Relaxed point defects in Be4Te3Se (P-4m2)

Each is one defect in a periodic cell, named by the atoms that it adds and removes. Nearby atoms may have rearranged, and its site needn't be the most stable one. Unless it was free, the lattice is the bulk crystal's, which may come from another functional.

Pb in place of one Se atom (Be32PbSe7Te24, charge -2), loosely relaxed in r2SCAN:
64
Lattice="-7.84 -7.84 0 7.84 -7.84 0 0 -7.84 11.0489" pbc="T T T"
Te 0.004 -15.679 0.006
Te -3.918 -11.757 0.003
Te 0.002 -11.764 0.007
Te 3.92 -11.751 0
Te 0.007 -3.912 0.001
Be -3.919 -9.812 1.419
Be 0.004 -9.793 1.425
Be 3.923 -9.816 1.419
Be -3.92 -5.863 1.41
Be 0.001 -5.875 1.431
Be 3.922 -5.858 1.417
Be 0.004 -13.72 1.457
Be -0.003 -1.958 1.455
Te -1.988 -13.708 2.841
Te 1.999 -13.706 2.844
Te -5.85 -9.803 2.842
Te 5.851 -9.798 2.846
Te -1.954 -9.799 2.858
Te 1.966 -9.798 2.86
Te -1.963 -5.88 2.858
Te 1.967 -5.878 2.861
Be -2.034 -15.673 4.279
Be 2.037 -15.675 4.277
Be -1.951 -11.767 4.301
Be 1.951 -11.764 4.304
Be -5.889 -11.748 4.3
Be 5.896 -11.748 4.297
Be -1.946 -7.839 4.315
Be 1.944 -7.839 4.319
Pb 0.003 -15.678 5.52
Se -3.918 -11.759 5.526
Se 3.929 -11.757 5.518
Se 0 -11.691 5.532
Se -3.856 -7.833 5.514
Se 0 -7.839 5.518
Se 3.862 -7.84 5.513
Se 0.005 -3.98 5.536
Be -3.901 -13.732 6.74
Be 3.908 -13.725 6.741
Be -3.929 -9.784 6.736
Be 0.006 -9.776 6.722
Be 3.933 -9.787 6.74
Be 0.004 -5.899 6.718
Be -0.002 -17.712 6.76
Be -0.003 -13.641 6.753
Te -1.963 -17.679 8.204
Te 1.968 -17.677 8.195
Te -5.874 -13.712 8.178
Te -1.957 -13.674 8.205
Te 1.959 -13.686 8.196
Te 5.887 -13.718 8.179
Te -1.955 -9.798 8.179
Te 1.965 -9.794 8.188
Be -1.983 -19.606 9.628
Be 1.979 -19.598 9.62
Be -5.878 -15.671 9.606
Be -1.951 -15.676 9.572
Be 1.961 -15.681 9.575
Be 5.879 -15.678 9.607
Be 1.985 -11.76 9.616
Be -1.982 -11.748 9.629
Te -3.906 -15.682 11.032
Te 0.006 -15.67 11.031
Te 3.916 -15.679 11.038

Pb in place of one Se atom (Be32PbSe7Te24, charge +2), relaxed in r2SCAN:
64
Lattice="-7.84 -7.84 0 7.84 -7.84 0 0 -7.84 11.0489" pbc="T T T"
Te 0.006 -11.768 0.005
Te -7.836 -7.842 0
Te 0.002 -7.843 0.012
Te -3.909 -3.937 0.005
Te 0.009 -3.916 0.004
Be -0.012 -13.742 1.435
Be -3.9 -9.786 1.417
Be -0.004 -9.815 1.428
Be 3.894 -9.803 1.405
Be -3.898 -5.899 1.423
Be -0.007 -5.87 1.427
Be 3.891 -5.88 1.396
Be -0.008 -1.943 1.433
Te 1.956 -9.802 2.845
Te 1.955 -5.88 2.841
Te -1.993 -13.703 2.851
Te 1.96 -13.728 2.888
Te -5.877 -9.8 2.883
Te -1.958 -9.801 2.853
Te 5.856 -9.809 2.858
Te -1.957 -5.887 2.861
Be -2.315 -15.673 4.258
Be 2.293 -15.688 4.314
Be -5.845 -11.781 4.287
Be 5.839 -11.775 4.286
Be -2.002 -11.745 4.288
Be 1.995 -11.745 4.288
Be -1.907 -7.846 4.289
Be 1.892 -7.84 4.276
Pb -0.046 -15.69 5.219
Se -3.918 -11.763 5.519
Se 3.921 -11.762 5.518
Se 0.003 -11.666 5.488
Se -0.002 -7.839 5.508
Se 3.761 -7.842 5.535
Se 0.003 -4.014 5.485
Se -3.771 -7.841 5.563
Be -3.965 -13.708 6.71
Be 3.967 -13.697 6.73
Be -3.871 -9.825 6.728
Be 3.876 -9.816 6.71
Be 0.004 -9.722 6.756
Be 0.01 -5.956 6.757
Be 0.033 -18.256 7.085
Be 0.024 -13.095 7.093
Te -1.971 -17.617 8.138
Te -1.976 -13.74 8.144
Te 2.007 -17.647 8.181
Te -5.876 -13.725 8.196
Te 1.999 -13.719 8.177
Te 5.897 -13.723 8.193
Te -1.947 -9.803 8.196
Te 1.961 -9.801 8.191
Be -1.945 -19.622 9.624
Be 1.972 -19.636 9.643
Be -5.874 -15.684 9.622
Be -1.923 -15.68 9.623
Be 1.93 -15.682 9.629
Be 5.877 -15.682 9.624
Be -1.949 -11.741 9.632
Be 1.973 -11.728 9.638
Te -3.905 -19.586 11.045
Te -3.904 -15.68 11.036
Te 3.911 -15.684 11.032

Pb in place of one Se atom (Be32PbSe7Te24, charge +4), loosely relaxed in r2SCAN:
64
Lattice="-7.84 -7.84 0 7.84 -7.84 0 0 -7.84 11.0489" pbc="T T T"
Te -0.007 -11.77 0.001
Te 0.003 -7.84 0.012
Te -0.007 -3.905 0.006
Be -0.011 -13.762 1.409
Be -3.896 -9.794 1.408
Be -0.005 -9.813 1.421
Be 3.898 -9.806 1.399
Be -3.896 -5.879 1.404
Be -0.006 -5.865 1.422
Be 3.899 -5.865 1.395
Be -0.01 -1.909 1.405
Te -1.957 -9.806 2.84
Te 1.952 -9.801 2.832
Te -1.961 -5.869 2.842
Te 1.956 -5.867 2.828
Te -1.956 -13.699 2.863
Te 1.94 -13.701 2.877
Te -5.904 -9.815 2.876
Te 5.888 -9.815 2.862
Be -2.63 -15.678 3.906
Be 2.578 -15.679 3.941
Be -1.874 -7.838 4.24
Be 1.877 -7.833 4.243
Be -5.837 -11.792 4.291
Be 5.832 -11.781 4.291
Be -2.006 -11.733 4.29
Be 2.001 -11.722 4.289
Se -3.916 -11.759 5.502
Se 3.921 -11.756 5.501
Se -0.001 -11.615 5.477
Se -3.805 -7.835 5.524
Se 0.001 -7.838 5.484
Se 3.795 -7.836 5.513
Se -0.001 -4.058 5.475
Pb 0.206 -15.68 6.232
Be -3.963 -13.687 6.68
Be 3.983 -13.675 6.688
Be -3.857 -9.837 6.684
Be 3.876 -9.827 6.677
Be 0.003 -9.695 6.734
Be 0.002 -5.978 6.73
Be -0.003 -18.44 7.157
Be -0.004 -12.923 7.15
Te -1.988 -17.597 8.139
Te 2.002 -17.623 8.142
Te -1.987 -13.753 8.143
Te 2.001 -13.729 8.145
Te -5.874 -13.732 8.163
Te 5.887 -13.728 8.172
Te -1.956 -9.787 8.17
Te 1.968 -9.785 8.162
Be -1.94 -19.655 9.622
Be -5.875 -15.678 9.609
Be 5.874 -15.677 9.609
Be -1.938 -11.696 9.624
Be 1.938 -19.711 9.666
Be -1.939 -15.676 9.672
Be 1.945 -15.676 9.682
Be 1.936 -11.641 9.668
Te -3.928 -15.678 11.044
Te 3.932 -15.677 11.04
Te -3.919 -11.768 11.011
Te 3.92 -11.741 11.011
Te 0 -7.834 11.02

Pb in place of one Se atom (Be32PbSe7Te24, charge -1, atomic moments summing to 0.5 μB), relaxed in r2SCAN:
64
Lattice="-7.84 -7.84 0 7.84 -7.84 0 0 -7.84 11.0489" pbc="T T T"
Te 0.008 -11.771 0.005
Te -7.833 -7.841 0.012
Te 0.006 -3.908 0.009
Be -3.918 -9.805 1.416
Be -0.001 -9.8 1.416
Be 3.92 -9.811 1.409
Be -3.919 -5.873 1.417
Be 0.001 -5.877 1.42
Be 3.92 -5.866 1.406
Be -0.001 -13.729 1.462
Be 0 -1.949 1.463
Te 1.961 -9.791 2.845
Te 1.965 -5.885 2.847
Te -1.992 -13.719 2.856
Te 1.989 -13.724 2.872
Te -5.849 -9.794 2.869
Te -1.958 -9.788 2.851
Te 5.85 -9.797 2.856
Te -1.959 -5.884 2.852
Be -2.142 -15.679 4.315
Be 2.144 -15.682 4.337
Be -5.871 -11.767 4.288
Be -1.96 -11.753 4.286
Be 5.876 -11.762 4.287
Be 1.969 -11.749 4.288
Be -1.925 -7.837 4.309
Be 1.931 -7.839 4.304
Pb -0.02 -15.677 5.525
Se -3.913 -11.761 5.517
Se 3.925 -11.76 5.521
Se 0.008 -11.654 5.5
Se -3.815 -7.84 5.544
Se 0.006 -7.839 5.519
Se 3.823 -7.837 5.537
Se 0.007 -4.023 5.498
Be 0.02 -17.82 6.703
Be -3.916 -13.715 6.746
Be 0.018 -13.537 6.706
Be -3.912 -9.807 6.749
Be 0.007 -9.763 6.728
Be 3.924 -9.8 6.742
Be 0.006 -5.913 6.727
Be 3.928 -13.714 6.752
Te -1.944 -17.662 8.169
Te 1.965 -17.675 8.182
Te -5.879 -13.724 8.187
Te -1.944 -13.695 8.175
Te 1.964 -13.68 8.184
Te 5.894 -13.72 8.19
Te -1.947 -9.797 8.189
Te 1.964 -9.795 8.185
Be -1.959 -19.595 9.614
Be 1.98 -19.607 9.621
Be -5.874 -15.68 9.615
Be -1.942 -15.68 9.571
Be 1.954 -15.677 9.568
Be 5.882 -15.678 9.616
Be -1.96 -11.76 9.616
Be 1.977 -11.75 9.622
Te -3.911 -19.591 11.041
Te -3.902 -15.679 11.034
Te 0.009 -15.676 11.027
Te 3.913 -15.68 11.028
Te -3.91 -11.764 11.045

Pb in place of one Se atom (Be32PbSe7Te24, charge +3, atomic moments summing to 0.5 μB), relaxed in r2SCAN:
64
Lattice="-7.84 -7.84 0 7.84 -7.84 0 0 -7.84 11.0489" pbc="T T T"
Te 0.013 -11.762 0.004
Te 0.006 -7.841 0.005
Te -3.909 -3.929 0.002
Te 0.008 -3.917 0.001
Be -0.005 -13.746 1.405
Be -3.868 -9.782 1.404
Be 0.002 -9.806 1.422
Be 3.887 -9.79 1.4
Be -3.867 -5.895 1.406
Be 0.006 -5.872 1.421
Be 3.884 -5.885 1.394
Be -0.001 -1.931 1.402
Te 1.96 -9.804 2.845
Te 1.962 -5.876 2.847
Te -1.962 -13.687 2.861
Te 1.954 -13.703 2.879
Te -5.884 -9.81 2.879
Te -1.948 -9.799 2.856
Te 5.885 -9.825 2.862
Te -1.944 -5.876 2.855
Be -2.447 -15.677 4.102
Be 2.474 -15.677 4.114
Be -5.838 -11.79 4.303
Be 5.847 -11.788 4.305
Be -1.99 -11.727 4.305
Be 2.004 -11.727 4.306
Be -1.877 -7.838 4.277
Be 1.888 -7.84 4.269
Pb -0.004 -15.684 5.245
Se -3.912 -11.76 5.516
Se 3.929 -11.756 5.521
Se 0.008 -11.656 5.491
Se -3.765 -7.841 5.547
Se 0.009 -7.837 5.513
Se 3.782 -7.836 5.531
Se 0.007 -4.019 5.49
Be -3.957 -13.692 6.714
Be 3.969 -13.687 6.72
Be -3.872 -9.833 6.722
Be 3.882 -9.82 6.712
Be 0.009 -9.715 6.762
Be 0.01 -5.959 6.763
Be 0.022 -18.265 7.087
Be 0.02 -13.088 7.089
Te -1.974 -17.617 8.139
Te -1.973 -13.74 8.144
Te 2.001 -17.629 8.163
Te -5.871 -13.723 8.188
Te 2.001 -13.724 8.159
Te 5.891 -13.718 8.188
Te -1.949 -9.797 8.188
Te 1.968 -9.798 8.187
Be -1.936 -19.625 9.624
Be 1.97 -19.636 9.633
Be -5.864 -15.68 9.612
Be -1.918 -15.68 9.622
Be 1.934 -15.676 9.629
Be 5.876 -15.677 9.612
Be -1.944 -11.73 9.625
Be 1.969 -11.722 9.635
Te -3.904 -19.586 11.044
Te -3.901 -15.679 11.036
Te 3.919 -15.68 11.027
Te 0.007 -7.837 11.028

Pb in place of one Se atom (Be64PbSe15Te48), relaxed in r2SCAN:
128
Lattice="7.84 7.84 -11.0489 7.84 -7.84 -11.0489 -7.84 7.84 -11.0489" pbc="T T T"
Te 7.835 7.841 -33.116
Te 5.849 5.884 -30.252
Te 5.847 9.799 -30.256
Be 5.591 7.846 -28.785
Pb 7.801 7.828 -27.633
Be 7.865 5.595 -26.472
Be 3.896 5.856 -26.398
Be 3.898 9.823 -26.4
Te 9.803 5.846 -24.997
Te 5.894 5.859 -25.012
Be 5.908 7.839 -23.588
Be 1.954 3.906 -23.511
Be 5.877 3.916 -23.539
Be 9.81 3.909 -23.534
Be 1.965 7.84 -23.534
Be 1.954 11.775 -23.512
Te 3.911 0 -22.084
Te 11.765 0.001 -22.091
Te 0.005 3.9 -22.063
Te 3.925 3.917 -22.099
Te 7.84 3.924 -22.115
Te 0.004 7.84 -22.101
Te 3.949 7.842 -22.138
Te 0.006 11.782 -22.062
Be 3.921 1.964 -20.652
Be 7.838 1.969 -20.672
Be 11.749 1.969 -20.662
Be 0.005 5.882 -20.66
Be 3.939 5.891 -20.684
Be 7.842 5.884 -20.68
Be 0.005 9.799 -20.66
Be 3.94 9.792 -20.683
Be -0.003 1.94 -20.607
Be -0.003 13.742 -20.607
Te -1.972 5.893 -19.255
Te 1.982 5.893 -19.255
Te -1.973 9.786 -19.255
Te 1.982 9.79 -19.254
Te 5.888 -1.963 -19.233
Te 9.786 -1.967 -19.236
Te 1.974 -1.947 -19.18
Te 1.979 1.952 -19.185
Te 5.889 1.964 -19.234
Te 9.787 1.966 -19.235
Te 5.889 5.888 -19.243
Be 5.944 0.001 -17.789
Be 9.731 0 -17.793
Be -1.987 3.946 -17.805
Be 5.891 3.929 -17.799
Be 9.789 3.928 -17.797
Be 1.987 3.95 -17.799
Be -1.972 7.84 -17.797
Be 1.975 7.841 -17.799
Be 5.889 7.839 -17.793
Be -1.985 11.734 -17.803
Be 1.984 11.732 -17.796
Be 2.242 0.008 -17.702
Se 7.838 0.001 -16.553
Se 3.941 3.94 -16.575
Se 7.839 3.928 -16.573
Se 0.002 4.08 -16.625
Se 0.002 7.84 -16.598
Se 3.931 7.841 -16.578
Se 0.001 11.6 -16.62
Se 4.076 0.001 -16.519
Se 11.596 0 -16.535
Be 0.028 2.244 -15.435
Be 0.003 5.948 -15.352
Be 0.003 9.731 -15.351
Be 3.953 -1.992 -15.339
Be 7.844 -1.972 -15.345
Be 3.954 1.993 -15.339
Be 7.845 1.973 -15.345
Be -3.926 5.889 -15.35
Be 3.933 5.891 -15.348
Be 7.844 5.885 -15.35
Be -3.926 9.791 -15.35
Be 3.932 9.79 -15.348
Te -1.939 1.975 -13.971
Te 1.961 1.988 -13.953
Te 5.898 -1.978 -13.893
Te 9.794 -1.976 -13.896
Te 5.898 1.979 -13.893
Te 9.795 1.977 -13.896
Te -1.965 5.888 -13.915
Te 1.97 5.894 -13.916
Te 5.89 5.884 -13.907
Te -1.966 9.79 -13.915
Te 1.971 9.785 -13.916
Be 5.894 -3.934 -12.46
Be 1.942 -0.002 -12.537
Be 5.886 0.001 -12.485
Be -1.963 3.92 -12.494
Be 1.968 3.929 -12.488
Be 5.894 3.935 -12.459
Be -5.888 7.84 -12.464
Be -1.971 7.839 -12.471
Be 1.966 7.839 -12.47
Be 5.885 7.84 -12.469
Te 3.92 -3.919 -11.052
Te 0.003 0 -11.08
Te 3.903 0.001 -11.09
Te -3.915 3.925 -11.051
Te 0 3.915 -11.068
Te 3.919 3.921 -11.053
Te -0.004 7.84 -11.05
Be 3.91 -1.948 -9.634
Be 3.909 1.949 -9.634
Be 0.001 1.956 -9.631
Be -3.921 5.878 -9.6
Be -0.003 5.87 -9.624
Be 3.91 5.874 -9.612
Te 1.957 -1.955 -8.196
Te -1.951 1.952 -8.193
Te 1.956 1.956 -8.196
Be 1.956 0 -6.75
Be -1.95 3.911 -6.749
Be 1.95 3.911 -6.748
Se 3.903 -3.903 -5.529
Se 0.004 0.001 -5.524
Se 3.911 0 -5.53
Se -3.9 3.902 -5.526
Se -0.001 3.913 -5.523
Se 3.904 3.904 -5.529
Be 0.004 1.956 -4.3
Te 1.957 -1.953 -2.859
Te -1.95 1.957 -2.858
Te 1.957 1.953 -2.858

Pb in place of one Se atom (Be64PbSe15Te48, charge +1, atomic moments summing to 0.5 μB), relaxed in r2SCAN:
128
Lattice="7.84 7.84 -11.0489 7.84 -7.84 -11.0489 -7.84 7.84 -11.0489" pbc="T T T"
Te 7.834 7.841 -33.119
Te 5.845 5.872 -30.27
Te 5.842 9.81 -30.273
Be 5.549 7.845 -28.852
Pb 7.749 7.837 -27.711
Be 3.88 5.857 -26.423
Be 3.879 9.824 -26.423
Be 7.889 5.468 -26.284
Te 5.885 5.885 -25.022
Be 5.913 7.839 -23.556
Be 1.957 3.905 -23.52
Be 5.884 3.903 -23.533
Be 9.815 3.893 -23.52
Be 1.97 7.84 -23.535
Be 1.957 11.775 -23.52
Te 3.909 0 -22.081
Te 11.763 0 -22.092
Te 0.01 3.906 -22.067
Te 3.925 3.919 -22.099
Te 7.843 3.925 -22.112
Te 0.013 7.841 -22.097
Te 3.947 7.841 -22.127
Te 0.009 11.775 -22.067
Be 3.926 1.959 -20.652
Be 7.831 1.963 -20.675
Be 11.732 1.966 -20.67
Be 0.007 5.882 -20.655
Be 3.944 5.887 -20.674
Be 7.844 5.881 -20.668
Be 0.007 9.799 -20.655
Be 3.944 9.794 -20.674
Be -0.008 1.944 -20.626
Be -0.007 13.737 -20.626
Te 1.964 -1.956 -19.184
Te 5.885 -1.963 -19.234
Te 9.777 -1.969 -19.241
Te 1.961 1.952 -19.18
Te 5.884 1.963 -19.234
Te 9.777 1.969 -19.241
Te -1.967 5.892 -19.244
Te 1.983 5.885 -19.247
Te 5.892 5.887 -19.237
Te -1.967 9.788 -19.243
Te 1.983 9.793 -19.248
Be 5.945 0 -17.795
Be 9.714 0 -17.808
Be -2.001 3.944 -17.8
Be 2.002 3.948 -17.789
Be 5.895 3.928 -17.798
Be 9.782 3.927 -17.8
Be -1.972 7.839 -17.789
Be 1.98 7.839 -17.797
Be 5.89 7.839 -17.788
Be -2 11.736 -17.799
Be 2.002 11.73 -17.789
Be 2.259 -0.004 -17.744
Se 7.834 0 -16.556
Se 11.588 0.001 -16.557
Se 3.944 3.937 -16.572
Se 7.839 3.926 -16.573
Se 11.741 3.935 -16.581
Se 0.004 4.055 -16.612
Se 0.006 7.84 -16.595
Se 3.93 7.84 -16.575
Se 0.005 11.626 -16.611
Se 4.064 0 -16.527
Be 7.844 -1.972 -15.351
Be 3.972 1.995 -15.35
Be 7.844 1.972 -15.352
Be -3.929 5.891 -15.351
Be 7.842 5.885 -15.353
Be -3.929 9.789 -15.351
Be 3.973 -1.995 -15.349
Be 3.936 5.893 -15.348
Be 0.007 5.956 -15.343
Be 0.007 9.725 -15.343
Be 3.936 9.787 -15.347
Be 0.043 2.378 -15.232
Te -1.956 1.956 -13.971
Te 1.996 -1.98 -13.927
Te 5.903 -1.977 -13.893
Te 9.796 -1.973 -13.902
Te 1.992 1.977 -13.93
Te 5.903 1.977 -13.893
Te 9.795 1.973 -13.903
Te -1.962 5.89 -13.919
Te 1.971 5.895 -13.915
Te 5.889 5.882 -13.907
Te -1.963 9.791 -13.919
Te 1.971 9.785 -13.915
Be 5.896 -3.936 -12.462
Be 1.954 -0.002 -12.495
Be 5.891 0 -12.481
Be -1.956 3.937 -12.484
Be 1.973 3.947 -12.472
Be 5.896 3.935 -12.463
Be -5.889 7.84 -12.467
Be -1.974 7.84 -12.47
Be 1.964 7.84 -12.467
Be 5.883 7.84 -12.473
Te 0.009 -0.001 -11.069
Te 3.919 0.001 -11.067
Te -3.915 3.922 -11.052
Te 0.003 3.914 -11.062
Te -0.01 7.84 -11.057
Te 3.925 -3.918 -11.049
Te 3.925 3.918 -11.049
Be 3.912 -1.954 -9.621
Be 0.004 1.957 -9.62
Be 3.913 1.954 -9.62
Be -3.912 5.88 -9.604
Be -0.009 5.877 -9.626
Be 3.892 5.875 -9.62
Te 1.959 -1.957 -8.191
Te -1.948 1.953 -8.188
Te 1.959 1.956 -8.191
Be 1.943 3.912 -6.751
Be 1.955 0 -6.747
Be -1.946 3.912 -6.749
Se 0.005 0 -5.525
Se 3.911 0 -5.529
Se -3.896 3.904 -5.523
Se -0.001 3.915 -5.524
Se 3.901 3.906 -5.531
Be 0.003 1.955 -4.304
Te 1.957 -1.951 -2.861
Te -1.95 1.958 -2.859
Te 1.957 1.951 -2.861
